Relaxed crystal structures

Ta4SeS (P4mm), relaxed in rev-vdW-DF2:
{"group": "P4mm", "cell": {"a": 3.347, "c": 9.586}, "sites": [["Ta", "1a", 0, 0, 0], ["Ta", "1a", 0, 0, 0.3353], ["Ta", "1b", 0.5, 0.5, 0.1584], ["Ta", "1b", 0.5, 0.5, 0.829], ["Se", "1a", 0, 0, 0.6981], ["S", "1b", 0.5, 0.5, 0.436]]}

TaS2 (P63/mmc), relaxed in rev-vdW-DF2:
{"group": "P6_3/mmc", "cell": {"a": 3.318, "c": 12.024}, "sites": [["Ta", "2b", 0, 0, 0.25], ["S", "4f", "1/3", "2/3", 0.1196]]}

TaSe2 (R3m), relaxed in rev-vdW-DF2:
{"group": "R3m", "cell": {"a": 3.447, "c": 19.243}, "sites": [["Ta", "3a", 0, 0, 0], ["Se", "3a", 0, 0, 0.2461], ["Se", "3a", 0, 0, 0.4209]]}

TaS2 (R3m), relaxed in rev-vdW-DF2:
{"group": "R3m", "cell": {"a": 3.337, "c": 35.855}, "sites": [["Ta", "3a", 0, 0, 0], ["Ta", "3a", 0, 0, 0.1649], ["S", "3a", 0, 0, 0.2899], ["S", "3a", 0, 0, 0.3768], ["S", "3a", 0, 0, 0.5414], ["S", "3a", 0, 0, 0.7885]]}

TaS2 (R-3m), relaxed in rev-vdW-DF2:
{"group": "R-3m", "cell": {"a": 3.35, "c": 18.249}, "sites": [["Ta", "3a", 0, 0, 0], ["S", "6c", 0, 0, 0.2488]]}

TaS2 (P63mc), relaxed in rev-vdW-DF2:
{"group": "P6_3mc", "cell": {"a": 3.351, "c": 12.007}, "sites": [["Ta", "2b", "1/3", "2/3", 0], ["S", "2a", 0, 0, 0.1285], ["S", "2b", "1/3", "2/3", 0.3717]]}

TaS3 (P21/m), relaxed in rev-vdW-DF2:
{"group": "P2_1/m", "cell": {"a": 4.957, "b": 3.338, "c": 8.812, "beta": 97.85}, "sites": [["Ta", "2e", 0.2914, 0.25, 0.6692], ["S", "2e", 0.7616, 0.25, 0.5476], ["S", "2e", 0.4235, 0.25, 0.171], ["S", "2e", 0.9157, 0.25, 0.1704]]}

TaSeS (P3m1), relaxed in rev-vdW-DF2:
{"group": "P3m1", "cell": {"a": 3.384, "c": 12.531}, "sites": [["Ta", "1a", 0, 0, 0], ["S", "1b", "1/3", "2/3", 0.1209], ["Se", "1b", "1/3", "2/3", 0.8622], ["Ta", "1c", "2/3", "1/3", 0.4752], ["S", "1a", 0, 0, 0.3543], ["Se", "1a", 0, 0, 0.6132]]}

TaSeS (P3m1), relaxed in rev-vdW-DF2:
{"group": "P3m1", "cell": {"a": 3.41, "c": 12.373}, "sites": [["Ta", "1a", 0, 0, 0], ["S", "1b", "1/3", "2/3", 0.1212], ["Se", "1c", "2/3", "1/3", 0.8623], ["Ta", "1c", "2/3", "1/3", 0.477], ["S", "1a", 0, 0, 0.356], ["Se", "1b", "1/3", "2/3", 0.6148]]}

TaSeS (P3m1), relaxed in r2SCAN+D4:
{"group": "P3m1", "cell": {"a": 3.395, "c": 12.81}, "sites": [["Ta", "1a", 0, 0, 0], ["S", "1b", "1/3", "2/3", 0.1172], ["Se", "1b", "1/3", "2/3", 0.8666], ["Ta", "1c", "2/3", "1/3", 0.4758], ["S", "1a", 0, 0, 0.3586], ["Se", "1a", 0, 0, 0.6093]]}

TaSeS (P3m1), relaxed in r2SCAN+D4:
{"group": "P3m1", "cell": {"a": 3.43, "c": 12.553}, "sites": [["Ta", "1a", 0, 0, 0], ["S", "1b", "1/3", "2/3", 0.1173], ["Se", "1c", "2/3", "1/3", 0.8668], ["Ta", "1c", "2/3", "1/3", 0.4772], ["S", "1a", 0, 0, 0.36], ["Se", "1b", "1/3", "2/3", 0.6105]]}

TaS2 (P63mc), relaxed in r2SCAN+D4:
{"group": "P6_3mc", "cell": {"a": 3.372, "c": 12.184}, "sites": [["Ta", "2b", "1/3", "2/3", 0], ["S", "2a", 0, 0, 0.1243], ["S", "2b", "1/3", "2/3", 0.3758]]}
